Relaxed structures: C2/c Ta2O5(100) on P42/mnm SnO2(101)

1 cell of Ta2O5(100) on 1 of SnO2(101), with [010] along [010]; the film is strained by +4.0% and −1.8% in the plane and −0.9% along its normal. The learned potential PET-MAD placed the film on the substrate, for up to three pairs of terminations. DFT then relaxed up to 6 Å on each side of the interface, with the rest of the substrate held and the rest of the film rigid, and the same atoms of each slab alone.

The strained slab of C2/c Ta2O5(100) alone (30 O and 12 Ta atoms), relaxed in r2SCAN+rVV10:
42
Lattice="4.7519 0 0 0 5.7317 0 0 0 30.72" pbc="T T F"
O 1.242 2.835 6.625
O 1.133 5.701 6.625
Ta 2.245 1.355 7.419
Ta 0.131 4.221 7.418
O 3.615 2.736 7.517
O 3.511 5.601 7.518
O 1.638 1.416 9.203
O 0.74 4.282 9.202
O 3.798 0.393 10.535
O 3.335 3.259 10.534
Ta 2.376 1.747 10.932
Ta 0.006 4.613 10.932
O 0.88 2.753 11.749
O 1.503 5.619 11.749
O 3.247 1.607 12.827
O 3.888 4.472 12.827
Ta 4.745 2.587 13.642
Ta 2.39 5.454 13.642
O 0.949 1.082 14.041
O 1.434 3.948 14.039
O 3.126 0.137 15.363
O 4.011 3.006 15.363
O 1.432 2.062 16.686
O 0.953 4.927 16.687
Ta 2.39 0.557 17.081
Ta 4.745 3.424 17.082
O 3.887 1.54 17.9
O 3.247 4.405 17.9
O 1.512 0.389 18.971
O 0.871 3.255 18.971
Ta 0.006 1.381 19.785
Ta 2.379 4.246 19.784
O 3.328 2.736 20.191
O 3.806 5.603 20.19
O 0.73 1.734 21.517
O 1.649 4.6 21.514
O 3.52 0.402 23.24
O 3.607 3.268 23.235
Ta 0.129 1.785 23.304
Ta 2.245 4.651 23.302
O 1.146 0.32 24.101
O 1.23 3.186 24.1
